Relaxed surfaces of BaMn2As2 (I4/mmm)

Miller indices refer to the conventional cell with roughly a = 4.3 Å, c = 13.4 Å. A slab's termination, or an adsorbate's site, needn't be the most stable one. Unless it was free, the lattice is the bulk crystal's, which may come from another functional.

A (001) slab with N added as an adsorbate (16 As, 8 Ba, 16 Mn and 1 N atoms, net moment 0.7 μB), relaxed in r2SCAN with the first 22 atoms held:
41
Lattice="5.8863 5.8863 0 -5.8863 5.8863 0 0 0 29.2906" pbc="T T F"
Ba 0 0 7.204
Ba 0 5.886 7.204
As 0 2.943 8.538
As -2.943 5.886 8.538
As 2.943 5.886 8.538
As 0 8.829 8.538
Mn -1.494 1.494 10.026
Mn 1.494 1.494 10.026
Mn -4.392 4.392 10.026
Mn -1.494 4.392 10.026
Mn 1.494 4.392 10.026
Mn 4.392 4.392 10.026
Mn -1.494 7.381 10.026
Mn 1.494 7.381 10.026
As 0 0 11.465
As -2.943 2.943 11.533
As 2.943 2.943 11.533
As 0 5.886 11.465
Ba 0 2.943 13.395
Ba -2.943 5.886 13.395
Ba 2.943 5.886 13.395
Ba 0 8.829 13.395
As 0 -0.001 14.843
As 0.001 5.886 15.281
As -2.942 2.943 15.437
As 2.943 2.942 15.402
N 0.001 0 16.787
Mn 1.452 4.435 16.809
Mn -1.432 4.454 16.817
Mn -1.451 7.338 16.809
Mn 1.433 7.319 16.817
Mn -1.406 1.406 16.861
Mn 1.433 1.433 16.914
Mn -4.479 4.48 16.861
Mn 4.454 4.453 16.911
As -0.007 3.011 18.337
As -2.875 5.879 18.337
As 2.876 5.893 18.336
As 0.008 8.762 18.336
Ba -2.942 2.944 19.651
Ba 2.944 2.943 19.667

A (001) slab with N added as an adsorbate (16 As, 8 Ba, 16 Mn and 1 N atoms, net moment 1 μB), relaxed in r2SCAN with the first 22 atoms held:
41
Lattice="5.8863 5.8863 0 -5.8863 5.8863 0 0 0 29.2906" pbc="T T F"
Ba 0 0 7.204
Ba 0 5.886 7.204
As 0 2.943 8.538
As -2.943 5.886 8.538
As 2.943 5.886 8.538
As 0 8.829 8.538
Mn -1.494 1.494 10.026
Mn 1.494 1.494 10.026
Mn -4.392 4.392 10.026
Mn -1.494 4.392 10.026
Mn 1.494 4.392 10.026
Mn 4.392 4.392 10.026
Mn -1.494 7.381 10.026
Mn 1.494 7.381 10.026
As 0 0 11.465
As -2.943 2.943 11.533
As 2.943 2.943 11.533
As 0 5.886 11.465
Ba 0 2.943 13.395
Ba -2.943 5.886 13.395
Ba 2.943 5.886 13.395
Ba 0 8.829 13.395
As 0.035 5.908 15.191
As -2.905 8.778 15.344
As 0.011 11.717 15.27
As 2.82 8.884 15.352
Mn -1.436 4.427 16.581
Mn 1.345 1.521 16.699
Mn 1.444 4.424 16.7
Mn 4.362 7.32 16.683
Mn -1.372 7.306 16.79
Mn 1.436 7.333 16.795
Mn -1.425 10.27 16.792
Mn -4.347 4.69 17.038
As -0.12 3.012 18.131
As 2.935 5.813 18.219
N -4.113 6.207 18.16
As 0.026 8.847 18.301
As -2.335 5.668 18.546
Ba -3.142 8.582 19.472
Ba 2.946 8.61 19.67

A (001) slab (16 As, 8 Ba and 16 Mn atoms), relaxed in r2SCAN with the first 22 atoms held:
40
Lattice="5.8863 5.8863 0 -5.8863 5.8863 0 0 0 29.2906" pbc="T T F"
Ba 0 0 7.204
Ba 0 5.886 7.204
As 0 2.943 8.538
As -2.943 5.886 8.538
As 2.943 5.886 8.538
As 0 8.829 8.538
Mn -1.494 1.494 10.026
Mn 1.494 1.494 10.026
Mn -4.392 4.392 10.026
Mn -1.494 4.392 10.026
Mn 1.494 4.392 10.026
Mn 4.392 4.392 10.026
Mn -1.494 7.381 10.026
Mn 1.494 7.381 10.026
As 0 0 11.465
As -2.943 2.943 11.533
As 2.943 2.943 11.533
As 0 5.886 11.465
Ba 0 2.943 13.395
Ba -2.943 5.886 13.395
Ba 2.943 5.886 13.395
Ba 0 8.829 13.395
As 0 -0.001 15.255
As -2.942 2.943 15.321
As 2.943 2.942 15.327
As 0.001 5.886 15.257
Mn -1.448 1.449 16.762
Mn 1.448 1.448 16.766
Mn -4.436 4.437 16.761
Mn -1.449 4.437 16.764
Mn 1.449 4.437 16.767
Mn 4.439 4.438 16.763
Mn -1.449 7.335 16.767
Mn 1.45 7.336 16.763
As 0 2.943 18.249
As -2.943 5.886 18.249
As 2.944 5.887 18.248
As 0.001 8.83 18.248
Ba -2.942 2.944 19.58
Ba 2.944 2.943 19.586
